Relaxed structures from a DFT study of the 1/2⟨111⟩ screw dislocation in Fe (Im-3m)

They can include metastable forms and reference structures, such as a clean host or a free molecule. Learned potentials proposed many of the starting structures, and made any amorphous part.

A clean dipole's atoms and cell (Fe231, net moment 522.7 μB), relaxed in RPBE:
231
Lattice="24.61 -22.3161 1.2379 24.61 22.3161 -1.238 0 0 2.4786" pbc="T T T"
Fe 25.152 19.255 -0.943
Fe 34.559 11.157 -0.554
Fe 13.47 11.157 -0.518
Fe 16.966 9.126 -0.37
Fe 31.009 9.146 -0.373
Fe 16.966 13.189 -0.37
Fe 31.009 13.169 -0.373
Fe 16.975 5.056 -0.277
Fe 20.457 11.157 -0.287
Fe 27.474 11.157 -0.281
Fe 23.972 5.081 -0.173
Fe 20.463 7.094 -0.246
Fe 27.475 7.125 -0.246
Fe 23.959 9.133 -0.243
Fe 23.959 13.182 -0.243
Fe 20.462 15.22 -0.246
Fe 27.475 15.19 -0.245
Fe 23.972 17.234 -0.172
Fe 8.788 3.037 -0.053
Fe 20.489 3.029 -0.122
Fe 27.485 3.078 -0.139
Fe 40.491 5.124 -0.12
Fe 27.485 19.237 -0.138
Fe 17.016 0.974 -0.048
Fe 24.008 1.02 -0.041
Fe 36.945 3.103 0.045
Fe 24.009 21.295 -0.04
Fe 8.795 7.112 0.081
Fe 36.931 7.131 0.125
Fe 17.059 -3.098 0.18
Fe 31.056 -3.018 0.213
Fe 13.554 -1.096 0.187
Fe 34.546 -0.989 0.211
Fe 42.766 -3.02 0.262
Fe 4.055 -1.056 0.342
Fe 39.29 -0.97 0.344
Fe 12.309 5.096 0.288
Fe 12.303 9.138 0.259
Fe 33.374 9.145 0.343
Fe 33.375 13.17 0.342
Fe 13.514 -5.123 0.422
Fe 46.289 -1.004 0.376
Fe 33.364 5.121 0.402
Fe 15.805 7.097 0.442
Fe 15.802 11.157 0.404
Fe 34.569 -5.097 0.535
Fe 7.589 0.968 0.481
Fe 42.823 1.055 0.482
Fe 29.825 7.134 0.524
Fe 19.294 9.125 0.525
Fe 29.829 11.157 0.487
Fe 19.294 13.19 0.525
Fe 29.825 15.181 0.524
Fe 34.575 -9.139 0.564
Fe 12.331 0.987 0.612
Fe 33.323 1.094 0.638
Fe 4.112 3.019 0.562
Fe 15.822 3.017 0.61
Fe 29.819 3.096 0.644
Fe 19.306 5.058 0.613
Fe 26.308 5.096 0.64
Fe 42.84 5.112 0.635
Fe 22.795 7.103 0.606
Fe 26.301 9.139 0.571
Fe 22.789 11.157 0.569
Fe 26.301 13.176 0.571
Fe 22.795 15.212 0.607
Fe 26.308 17.219 0.641
Fe 19.306 17.257 0.614
Fe 9.947 -7.132 0.699
Fe 38.083 -7.114 0.742
Fe 22.821 3.043 0.714
Fe 39.323 3.113 0.679
Fe 22.821 19.272 0.715
Fe 9.933 -3.104 0.779
Fe 19.349 0.987 0.788
Fe 26.337 1.037 0.775
Fe 7.626 5.068 0.793
Fe 39.301 7.135 0.811
Fe 6.387 -5.126 0.944
Fe 26.389 -3.03 0.946
Fe 38.091 -3.038 0.877
Fe 15.884 -1.072 0.929
Fe 22.869 -1.021 0.865
Fe 29.861 -0.976 0.871
Fe 22.906 -17.235 0.996
Fe 22.906 -5.082 0.996
Fe 41.585 -5.057 0.963
Fe 19.393 -3.079 0.963
Fe 35.744 1.086 1.033
Fe 11.135 3.085 1.031
Fe 35.744 5.117 1.033
Fe 11.134 7.12 1.031
Fe 35.744 9.144 1.032
Fe 29.904 -17.26 1.099
Fe 19.403 -15.191 1.069
Fe 26.416 -15.222 1.069
Fe 22.919 -13.183 1.067
Fe 19.404 -11.159 1.105
Fe 26.421 -11.159 1.11
Fe 22.919 -9.134 1.067
Fe 19.403 -7.126 1.069
Fe 26.416 -7.096 1.07
Fe 15.882 -5.126 1.118
Fe 29.903 -5.057 1.1
Fe 45.099 -3.03 1.117
Fe 6.383 -1.072 1.133
Fe 15.869 -13.17 1.197
Fe 29.912 -13.19 1.193
Fe 15.869 -9.148 1.197
Fe 29.912 -9.127 1.193
Fe 33.397 -3.038 1.186
Fe 41.626 -0.976 1.192
Fe 14.637 9.132 1.191
Fe 32.192 11.157 1.22
Fe 14.637 13.183 1.191
Fe 33.408 -11.159 1.341
Fe 33.405 -7.114 1.32
Fe 12.335 -3.105 1.282
Fe 2.919 0.988 1.275
Fe 45.151 1.038 1.288
Fe 14.643 5.068 1.27
Fe 32.187 7.135 1.254
Fe 18.129 11.157 1.31
Fe 32.187 15.179 1.254
Fe 12.318 -11.159 1.378
Fe 12.321 -7.133 1.363
Fe 38.165 1.094 1.428
Fe 32.165 3.113 1.385
Fe 41.669 3.097 1.421
Fe 28.648 5.112 1.429
Fe 18.133 7.091 1.352
Fe 25.132 7.113 1.433
Fe 21.624 9.128 1.393
Fe 28.65 9.144 1.355
Fe 25.128 11.157 1.398
Fe 21.624 13.187 1.394
Fe 28.65 13.171 1.355
Fe 18.133 15.224 1.353
Fe 25.132 15.201 1.433
Fe 28.648 17.203 1.43
Fe 36.913 -9.139 1.498
Fe 36.919 -5.097 1.528
Fe 9.937 0.988 1.451
Fe 6.447 3.018 1.452
Fe 18.156 3.018 1.501
Fe 25.152 3.06 1.535
Fe 21.638 5.067 1.471
Fe 21.638 17.247 1.472
Fe 8.754 -5.122 1.64
Fe 14.679 0.968 1.582
Fe 21.678 1.003 1.615
Fe 28.665 1.055 1.582
Fe 25.2 -21.313 1.686
Fe 40.414 -7.098 1.681
Fe 18.213 -1.056 1.72
Fe 25.199 -1.004 1.687
Fe 32.198 -0.969 1.72
Fe 38.124 5.121 1.663
Fe 38.113 9.145 1.722
Fe 21.726 -19.256 1.767
Fe 25.24 -17.249 1.83
Fe 25.24 -5.069 1.831
Fe 21.726 -3.061 1.767
Fe 28.721 -3.02 1.801
Fe 9.96 5.096 1.774
Fe 21.746 -15.203 1.869
Fe 28.745 -15.225 1.949
Fe 18.228 -13.172 1.947
Fe 25.254 -13.188 1.908
Fe 21.75 -11.159 1.904
Fe 18.228 -9.146 1.947
Fe 25.254 -9.129 1.909
Fe 21.746 -7.115 1.87
Fe 28.745 -7.092 1.949
Fe 18.23 -5.113 1.873
Fe 5.209 -3.098 1.882
Fe 14.713 -3.115 1.917
Fe 40.432 -3.019 1.85
Fe 8.713 -1.095 1.876
Fe 36.941 -0.989 1.853
Fe 34.557 7.131 1.94
Fe 28.749 -11.159 1.992
Fe 14.691 -7.137 2.049
Fe 32.236 -5.069 2.032
Fe 1.728 -1.039 2.014
Fe 43.959 -0.989 2.027
Fe 34.543 3.103 2.02
Fe 13.474 7.112 1.982
Fe 32.241 -13.184 2.11
Fe 14.686 -11.159 2.082
Fe 32.241 -9.133 2.111
Fe 5.252 0.975 2.111
Fe 47.48 1.02 2.104
Fe 13.481 3.037 2.116
Fe 40.495 1.071 2.17
Fe 44.003 3.078 2.203
Fe 30.996 5.124 2.185
Fe 35.744 -11.159 2.27
Fe 11.134 -9.146 2.27
Fe 35.744 -7.122 2.27
Fe 11.134 -5.118 2.269
Fe 35.744 -3.087 2.271
Fe 11.134 -1.088 2.268
Fe 30.993 1.071 2.373
Fe 39.252 -5.069 2.509
Fe 20.54 -1.039 2.527
Fe 27.529 -0.989 2.514
Fe 24.057 -19.273 2.587
Fe 7.555 -3.114 2.623
Fe 24.057 -3.045 2.588
Fe 27.572 -17.258 2.688
Fe 20.57 -17.22 2.662
Fe 24.083 -15.213 2.696
Fe 20.577 -13.177 2.731
Fe 24.089 -11.159 2.733
Fe 20.577 -9.14 2.731
Fe 24.083 -7.104 2.696
Fe 20.57 -5.097 2.662
Fe 27.572 -5.059 2.689
Fe 17.053 -15.182 2.778
Fe 27.585 -13.191 2.777
Fe 17.049 -11.159 2.816
Fe 27.584 -9.126 2.777
Fe 17.053 -7.135 2.778
Fe 31.074 -15.219 2.859
Fe 31.077 -11.159 2.898
Fe 31.074 -7.098 2.86
Fe 34.575 -13.178 3.042
Fe 13.503 -9.147 2.96
Fe 26.389 -19.287 3.423

A clean dipole's atoms and cell (Fe231, net moment 522.6 μB), relaxed in RPBE:
231
Lattice="24.6097 -22.3163 1.1931 24.6097 22.3163 -1.1931 0 0 2.4786" pbc="T T T"
Fe 24.063 19.271 -0.895
Fe 12.377 11.157 -0.593
Fe 33.429 7.135 -0.379
Fe 15.88 9.131 -0.438
Fe 33.435 11.157 -0.406
Fe 15.88 13.182 -0.431
Fe 19.376 7.089 -0.281
Fe 29.893 9.143 -0.274
Fe 19.372 11.156 -0.316
Fe 29.893 13.169 -0.267
Fe 19.376 15.222 -0.265
Fe 22.881 5.066 -0.167
Fe 29.891 5.111 -0.208
Fe 26.375 7.112 -0.201
Fe 22.867 9.126 -0.236
Fe 26.371 11.156 -0.228
Fe 22.867 13.185 -0.228
Fe 26.375 15.2 -0.185
Fe 29.891 17.202 -0.185
Fe 19.399 3.018 -0.141
Fe 26.395 3.059 -0.107
Fe 22.881 17.246 -0.142
Fe 26.395 19.254 -0.074
Fe 22.921 1.003 -0.031
Fe 39.366 5.121 0.028
Fe 19.455 -1.056 0.069
Fe 33.442 -0.97 0.072
Fe 11.202 5.097 0.14
Fe 6.452 -3.099 0.226
Fe 41.675 -3.02 0.195
Fe 9.956 -1.096 0.221
Fe 38.185 -0.99 0.202
Fe 11.208 9.138 0.175
Fe 15.956 -3.114 0.261
Fe 35.8 7.131 0.308
Fe 14.713 11.157 0.335
Fe 35.802 11.157 0.299
Fe 15.934 -7.136 0.385
Fe 33.478 -5.069 0.372
Fe 2.97 -1.039 0.363
Fe 45.202 -0.989 0.378
Fe 35.785 3.103 0.382
Fe 14.716 7.112 0.35
Fe 6.494 0.975 0.463
Fe 41.738 1.072 0.526
Fe 14.723 3.036 0.477
Fe 32.239 5.123 0.548
Fe 18.209 9.124 0.479
Fe 32.252 9.145 0.476
Fe 18.209 13.188 0.487
Fe 32.252 13.168 0.483
Fe 12.377 -9.146 0.603
Fe 36.987 -7.122 0.606
Fe 12.377 -5.118 0.609
Fe 36.986 -3.087 0.612
Fe 12.378 -1.088 0.611
Fe 45.246 3.078 0.562
Fe 18.217 5.055 0.565
Fe 21.705 7.093 0.599
Fe 28.718 7.123 0.6
Fe 25.202 9.131 0.605
Fe 21.7 11.156 0.566
Fe 28.718 11.156 0.571
Fe 25.202 13.18 0.613
Fe 21.706 15.219 0.615
Fe 28.718 15.189 0.615
Fe 32.236 1.07 0.73
Fe 21.732 3.028 0.714
Fe 28.728 3.077 0.699
Fe 6.536 5.057 0.703
Fe 25.215 5.08 0.668
Fe 41.734 5.125 0.722
Fe 25.214 17.233 0.692
Fe 21.732 19.285 0.748
Fe 8.82 -7.138 0.827
Fe 40.495 -5.071 0.849
Fe 18.259 0.975 0.784
Fe 25.251 1.019 0.792
Fe 10.03 3.038 0.786
Fe 25.251 21.295 0.833
Fe 25.3 -3.044 0.934
Fe 21.783 -1.039 0.876
Fe 28.772 -0.989 0.865
Fe 38.187 3.103 0.886
Fe 10.038 7.113 0.928
Fe 28.814 -17.257 1.007
Fe 21.813 -17.219 0.98
Fe 25.326 -15.212 1.018
Fe 25.325 -7.103 1.034
Fe 21.813 -5.097 1.004
Fe 28.815 -5.058 1.031
Fe 8.798 -3.116 0.966
Fe 18.301 -3.097 1.003
Fe 32.299 -3.018 1.038
Fe 14.797 -1.094 1.012
Fe 35.79 -0.989 1.041
Fe 38.173 7.131 0.972
Fe 18.296 -15.182 1.101
Fe 21.82 -13.176 1.058
Fe 28.827 -13.19 1.103
Fe 18.291 -11.158 1.146
Fe 25.331 -11.157 1.063
Fe 21.82 -9.139 1.065
Fe 28.827 -9.125 1.111
Fe 18.296 -7.135 1.115
Fe 44.01 -3.021 1.086
Fe 13.552 5.096 1.132
Fe 13.546 9.137 1.11
Fe 32.316 -15.218 1.182
Fe 32.319 -11.158 1.228
Fe 32.316 -7.097 1.197
Fe 14.757 -5.122 1.24
Fe 5.298 -1.057 1.169
Fe 40.533 -0.97 1.173
Fe 47.531 -1.005 1.204
Fe 34.606 5.121 1.245
Fe 34.617 9.145 1.192
Fe 34.618 13.169 1.198
Fe 14.746 -13.171 1.287
Fe 14.746 -9.146 1.293
Fe 1.832 1.003 1.28
Fe 8.831 0.968 1.312
Fe 44.066 1.055 1.316
Fe 17.047 7.095 1.288
Fe 17.045 11.156 1.257
Fe 31.073 11.156 1.339
Fe 17.048 15.217 1.303
Fe 35.818 -9.139 1.375
Fe 35.812 -5.097 1.352
Fe 13.573 0.987 1.445
Fe 5.354 3.019 1.399
Fe 17.064 3.017 1.448
Fe 31.068 7.133 1.37
Fe 20.537 9.123 1.374
Fe 27.544 9.138 1.42
Fe 24.033 11.156 1.422
Fe 20.537 13.188 1.382
Fe 27.544 13.174 1.427
Fe 31.068 15.18 1.384
Fe 11.191 -7.133 1.513
Fe 34.566 1.092 1.474
Fe 31.062 3.095 1.482
Fe 40.566 3.114 1.519
Fe 20.549 5.057 1.454
Fe 27.551 5.095 1.482
Fe 24.038 7.101 1.451
Fe 24.038 15.211 1.467
Fe 27.55 17.218 1.505
Fe 20.549 17.256 1.478
Fe 39.326 -7.115 1.557
Fe 11.176 -3.105 1.599
Fe 20.591 0.987 1.62
Fe 27.581 1.037 1.609
Fe 24.064 3.042 1.551
Fe 8.868 5.069 1.636
Fe 24.112 -21.296 1.652
Fe 27.632 -19.287 1.737
Fe 39.334 -3.039 1.699
Fe 24.112 -1.021 1.693
Fe 31.105 -0.977 1.702
Fe 40.544 7.136 1.657
Fe 24.149 -17.235 1.792
Fe 7.63 -5.127 1.762
Fe 24.149 -5.081 1.817
Fe 42.828 -5.059 1.782
Fe 20.636 -3.079 1.786
Fe 27.632 -3.03 1.771
Fe 17.127 -1.072 1.755
Fe 20.646 -15.191 1.87
Fe 27.658 -15.221 1.87
Fe 24.162 -13.182 1.872
Fe 20.646 -11.158 1.913
Fe 27.664 -11.157 1.919
Fe 24.162 -9.133 1.88
Fe 20.646 -7.125 1.885
Fe 27.658 -7.095 1.886
Fe 17.124 -5.125 1.937
Fe 31.146 -5.056 1.92
Fe 4.118 -3.08 1.923
Fe 36.986 1.086 1.873
Fe 12.377 3.085 1.873
Fe 36.986 5.117 1.876
Fe 12.377 7.12 1.879
Fe 36.987 9.144 1.882
Fe 17.112 -13.169 2.002
Fe 31.155 -13.189 1.998
Fe 17.112 -9.147 2.009
Fe 31.155 -9.126 2.006
Fe 34.64 -3.038 2.008
Fe 7.626 -1.073 1.959
Fe 42.87 -0.977 2.022
Fe 34.651 -11.158 2.15
Fe 34.647 -7.113 2.135
Fe 13.579 -3.105 2.102
Fe 4.162 0.988 2.107
Fe 46.393 1.038 2.122
Fe 15.885 5.067 2.112
Fe 13.561 -11.159 2.186
Fe 13.564 -7.133 2.177
Fe 33.408 3.112 2.225
Fe 38.156 -9.14 2.309
Fe 38.162 -5.098 2.345
Fe 11.178 0.989 2.284
Fe 39.408 1.094 2.264
Fe 7.689 3.018 2.29
Fe 42.912 3.097 2.259
Fe 15.922 0.968 2.413
Fe 29.908 1.054 2.416
Fe 9.998 -5.123 2.457
Fe 26.442 -1.004 2.516
Fe 22.969 -19.256 2.559
Fe 26.483 -17.248 2.627
Fe 22.968 -3.061 2.592
Fe 29.965 -3.019 2.626
Fe 19.473 -17.204 2.67
Fe 22.989 -15.202 2.67
Fe 26.497 -13.187 2.713
Fe 22.993 -11.158 2.713
Fe 26.497 -9.128 2.721
Fe 22.988 -7.114 2.686
Fe 19.473 -5.112 2.693
Fe 26.483 -5.068 2.652
Fe 29.988 -15.224 2.75
Fe 19.47 -13.171 2.752
Fe 29.992 -11.157 2.801
Fe 19.47 -9.145 2.759
Fe 29.988 -7.091 2.766
Fe 33.483 -13.183 2.916
Fe 15.928 -11.159 2.891
Fe 33.483 -9.132 2.923
Fe 25.3 -19.272 3.38
